Relaxed structures: Fm-3m SrF2(111) on I41/amd ThSiO4(100)

6 cells of SrF2(111) on 2 of ThSiO4(100), with [1-21] along [010]; the film is strained by +3.4% and +0.8% in the plane and −1.7% along its normal. The learned potential PET-MAD placed the film on the substrate, for up to three pairs of terminations. DFT then relaxed up to 6 Å on each side of the interface, with the rest of the substrate held and the rest of the film rigid, and the same atoms of each slab alone.

The interface (72 F, 96 O, 24 Si, 36 Sr and 24 Th atoms), relaxed in r2SCAN+rVV10:
252
Lattice="0 7.1245 0 -12.6614 0 0 0 0 53.76" pbc="T T F"
O -7.477 3.557 7.17
O -1.147 3.557 7.17
O -6.775 7.122 7.167
O -0.444 7.122 7.167
O -9.014 1.237 8.268
O -2.684 1.237 8.268
O -11.563 2.316 8.264
O -5.233 2.316 8.264
Si -12.649 3.557 8.281
Si -6.319 3.557 8.281
O -11.565 4.799 8.261
O -5.234 4.799 8.261
O -9.013 5.877 8.263
O -2.683 5.877 8.263
Si -7.93 7.12 8.282
Si -1.599 7.12 8.282
Th -9.38 3.558 8.363
Th -3.05 3.558 8.363
Th -11.2 7.118 8.364
Th -4.869 7.118 8.364
O -7.302 3.561 9.638
O -0.971 3.561 9.638
O -6.94 7.122 9.635
O -0.61 7.122 9.635
O -10.009 3.563 10.618
O -3.679 3.563 10.618
O -10.567 7.12 10.619
O -4.236 7.12 10.619
O -8.467 1.256 11.887
O -2.136 1.256 11.887
O -12.108 2.298 11.888
O -5.777 2.298 11.888
Si -11.069 3.56 11.874
Th -7.896 3.557 11.89
Si -4.738 3.56 11.874
Th -1.565 3.557 11.89
O -12.109 4.82 11.89
O -5.778 4.82 11.89
O -8.466 5.859 11.889
O -2.135 5.859 11.889
Si -9.507 7.119 11.873
Th -6.349 7.122 11.889
Si -3.176 7.119 11.873
Th -0.019 7.122 11.889
O -10.54 0 13.139
O -4.21 0 13.139
O -10.035 3.562 13.139
O -3.704 3.562 13.139
O -6.869 0 14.181
O -0.539 0 14.181
O -7.375 3.562 14.181
O -1.044 3.562 14.181
Th -11.079 0 15.441
Si -7.913 0 15.441
Th -4.748 0 15.441
Si -1.583 0 15.441
O -8.957 1.261 15.441
O -2.627 1.261 15.441
O -11.617 2.302 15.441
O -5.287 2.302 15.441
Th -9.496 3.562 15.441
Si -6.331 3.562 15.441
Th -3.165 3.562 15.441
Si 0 3.562 15.441
O -11.617 4.823 15.441
O -5.287 4.823 15.441
O -8.957 5.864 15.441
O -2.627 5.864 15.441
O -6.869 0 16.702
O -0.539 0 16.702
O -7.375 3.562 16.702
O -1.044 3.562 16.702
O -10.54 0 17.743
O -4.21 0 17.743
O -10.035 3.562 17.743
O -3.704 3.562 17.743
Si -9.496 0 19.003
Th -6.331 0 19.003
Si -3.165 0 19.003
Th 0 0 19.003
O -8.452 1.261 19.003
O -2.121 1.261 19.003
O -12.123 2.302 19.003
O -5.792 2.302 19.003
Si -11.079 3.562 19.003
Th -7.913 3.562 19.003
Si -4.748 3.562 19.003
Th -1.583 3.562 19.003
O -12.123 4.823 19.003
O -5.792 4.823 19.003
O -8.452 5.864 19.003
O -2.121 5.864 19.003
O -10.54 0 20.264
O -4.21 0 20.264
O -10.035 3.562 20.264
O -3.704 3.562 20.264
O -6.869 0 21.305
O -0.539 0 21.305
O -7.375 3.562 21.305
O -1.044 3.562 21.305
Th -11.079 0 22.554
Si -7.909 0.006 22.563
O -8.953 1.266 22.559
O -2.619 1.254 22.576
O -11.624 2.297 22.558
O -5.289 2.308 22.573
Th -9.512 3.561 22.572
Si -6.335 3.568 22.563
Th -3.165 3.562 22.555
Si -0.009 3.556 22.577
O -11.625 4.816 22.576
O -5.291 4.829 22.559
O -8.955 5.87 22.573
O -2.62 5.86 22.558
Th -4.732 7.124 22.572
Si -1.574 7.118 22.577
O -6.843 0.025 23.808
O -1.046 3.537 23.844
O -7.4 3.587 23.809
O -0.537 7.1 23.844
O -10.525 0.069 24.83
O -3.72 3.632 24.831
O -10.122 3.517 24.901
O -4.122 7.079 24.903
O -5.845 2.339 25.955
O -8.399 5.901 25.953
Si -9.453 0.021 26.084
Th -6.278 0.061 26.086
O -8.439 1.31 26.132
Th -7.966 3.623 26.087
Si -4.79 3.583 26.085
O -5.805 4.871 26.134
O -2.066 1.212 26.211
Si -11.087 3.546 26.235
Th -1.69 3.52 26.156
O -12.179 4.775 26.209
Th -12.554 7.082 26.155
Si -3.158 7.108 26.237
O -12.133 2.282 26.398
O -2.111 5.844 26.4
O -3.795 3.457 27.34
O -10.448 7.02 27.34
O -4.232 0.076 27.457
O -10.013 3.639 27.455
F -7.031 3.512 28.216
F -7.218 7.074 28.214
F -1.371 3.427 28.434
F -0.208 6.99 28.433
Sr -3.911 1.893 29.441
Sr -10.322 5.454 29.44
Sr -8.365 2.021 29.584
Sr -12.232 2.121 29.567
Sr -5.869 5.598 29.586
Sr -2.001 5.682 29.569
F -10.295 0.627 30.174
F -1.712 1.083 30.188
F -6.153 1.248 30.224
F -3.943 4.192 30.173
F -12.521 4.641 30.187
F -8.08 4.832 30.227
F -10.266 3.225 30.374
F -3.961 6.789 30.379
F -12.414 2.064 31.946
F -3.925 2.111 31.948
F -1.817 5.626 31.947
F -10.31 5.672 31.95
F -8.165 2.064 31.956
F -6.066 5.627 31.96
Sr -10.288 0.912 32.724
Sr -6.01 0.914 32.703
Sr -1.88 0.901 32.71
Sr -12.354 4.463 32.711
Sr -8.224 4.477 32.701
Sr -3.946 4.475 32.724
F -10.282 3.287 33.507
F -6.061 3.287 33.507
F -1.841 3.287 33.507
F -12.392 6.849 33.507
F -8.172 6.849 33.507
F -3.951 6.849 33.507
F -10.282 0.897 35.189
F -6.062 0.897 35.189
F -1.841 0.897 35.189
F -12.392 4.459 35.189
F -8.172 4.459 35.189
F -3.952 4.459 35.189
Sr -10.282 3.279 35.986
Sr -6.062 3.279 35.986
Sr -1.841 3.279 35.986
Sr -12.392 6.842 35.986
Sr -8.172 6.842 35.986
Sr -3.951 6.842 35.986
F -12.392 2.099 36.783
F -8.172 2.099 36.783
F -3.951 2.099 36.783
F -10.282 5.662 36.783
F -6.061 5.662 36.783
F -1.841 5.662 36.783
F -10.282 3.272 38.465
F -6.062 3.272 38.465
F -1.841 3.272 38.465
F -12.392 6.834 38.465
F -8.172 6.834 38.465
F -3.952 6.834 38.465
Sr -12.392 2.092 39.262
Sr -8.172 2.092 39.262
Sr -3.951 2.092 39.262
Sr -10.282 5.654 39.262
Sr -6.062 5.654 39.262
Sr -1.841 5.654 39.262
F -10.282 0.912 40.059
F -6.061 0.912 40.059
F -1.841 0.912 40.059
F -12.392 4.474 40.059
F -8.172 4.474 40.059
F -3.951 4.474 40.059
F -12.392 2.084 41.742
F -8.172 2.084 41.742
F -3.952 2.084 41.742
F -10.282 5.647 41.742
F -6.062 5.647 41.742
F -1.841 5.647 41.742
Sr -10.287 0.905 42.541
Sr -6.067 0.905 42.541
Sr -1.846 0.905 42.541
Sr -12.397 4.467 42.541
Sr -8.177 4.467 42.541
Sr -3.956 4.467 42.541
F -10.281 3.289 43.346
F -6.061 3.289 43.346
F -1.84 3.289 43.346
F -12.392 6.851 43.346
F -8.171 6.851 43.346
F -3.951 6.851 43.346
F -10.28 0.885 44.998
F -6.059 0.885 44.998
F -1.839 0.885 44.998
F -12.39 4.447 44.998
F -8.169 4.447 44.998
F -3.949 4.447 44.998
Sr -10.282 3.266 45.799
Sr -6.062 3.266 45.799
Sr -1.841 3.266 45.799
Sr -12.392 6.828 45.799
Sr -8.172 6.828 45.799
Sr -3.951 6.828 45.799
F -12.389 2.08 46.568
F -8.168 2.08 46.568
F -3.948 2.08 46.568
F -10.279 5.643 46.568
F -6.058 5.643 46.568
F -1.838 5.643 46.568

The strained slab of Fm-3m SrF2(111) alone (72 F and 36 Sr atoms), relaxed in r2SCAN+rVV10:
108
Lattice="0 7.1245 0 -12.6614 0 0 0 0 32" pbc="T T F"
F -10.275 3.3 7.055
F -6.059 3.297 7.058
F -1.838 3.3 7.056
F -12.391 6.861 7.056
F -8.169 6.862 7.057
F -3.947 6.86 7.053
Sr -12.393 2.11 7.825
Sr -8.17 2.112 7.827
Sr -3.95 2.11 7.827
Sr -10.282 5.673 7.827
Sr -6.06 5.673 7.827
Sr -1.843 5.674 7.825
F -10.284 0.932 8.628
F -6.058 0.93 8.627
F -1.841 0.932 8.629
F -12.39 4.492 8.628
F -8.169 4.495 8.63
F -3.95 4.494 8.628
F -12.394 2.093 10.279
F -8.171 2.093 10.278
F -3.951 2.092 10.279
F -10.282 5.655 10.278
F -6.061 5.654 10.28
F -1.841 5.655 10.279
Sr -10.285 0.913 11.085
Sr -6.064 0.913 11.085
Sr -1.843 0.913 11.086
Sr -12.393 4.475 11.085
Sr -8.173 4.475 11.086
Sr -3.952 4.476 11.086
F -10.282 3.297 11.885
F -6.062 3.297 11.885
F -1.841 3.297 11.885
F -12.392 6.859 11.885
F -8.172 6.859 11.885
F -3.951 6.859 11.885
F -10.282 0.907 13.568
F -6.062 0.907 13.568
F -1.841 0.907 13.568
F -12.393 4.469 13.568
F -8.172 4.469 13.568
F -3.952 4.469 13.568
Sr -10.282 3.289 14.364
Sr -6.062 3.289 14.364
Sr -1.841 3.289 14.364
Sr -12.392 6.852 14.364
Sr -8.172 6.852 14.364
Sr -3.951 6.852 14.364
F -12.392 2.109 15.162
F -8.172 2.109 15.162
F -3.951 2.109 15.162
F -10.282 5.672 15.162
F -6.062 5.672 15.162
F -1.841 5.672 15.162
F -10.282 3.281 16.844
F -6.062 3.281 16.844
F -1.841 3.281 16.844
F -12.393 6.844 16.844
F -8.172 6.844 16.844
F -3.952 6.844 16.844
Sr -12.392 2.102 17.64
Sr -8.172 2.102 17.64
Sr -3.951 2.102 17.64
Sr -10.282 5.664 17.64
Sr -6.062 5.664 17.64
Sr -1.841 5.664 17.64
F -10.282 0.922 18.438
F -6.062 0.922 18.438
F -1.841 0.922 18.438
F -12.392 4.484 18.438
F -8.172 4.484 18.438
F -3.951 4.484 18.438
F -12.393 2.094 20.12
F -8.172 2.094 20.12
F -3.952 2.094 20.12
F -10.282 5.656 20.12
F -6.062 5.656 20.12
F -1.841 5.656 20.12
Sr -10.287 0.915 20.919
Sr -6.067 0.915 20.919
Sr -1.846 0.915 20.919
Sr -12.398 4.477 20.919
Sr -8.177 4.477 20.919
Sr -3.957 4.477 20.919
F -10.281 3.299 21.724
F -6.061 3.299 21.724
F -1.841 3.299 21.724
F -12.392 6.861 21.724
F -8.171 6.861 21.724
F -3.951 6.861 21.724
F -10.28 0.894 23.377
F -6.059 0.894 23.377
F -1.839 0.894 23.377
F -12.39 4.457 23.377
F -8.169 4.457 23.377
F -3.949 4.457 23.377
Sr -10.282 3.276 24.177
Sr -6.062 3.276 24.177
Sr -1.841 3.276 24.177
Sr -12.393 6.838 24.177
Sr -8.172 6.838 24.177
Sr -3.952 6.838 24.177
F -12.389 2.09 24.947
F -8.169 2.09 24.947
F -3.948 2.09 24.947
F -10.279 5.653 24.947
F -6.058 5.653 24.947
F -1.838 5.653 24.947
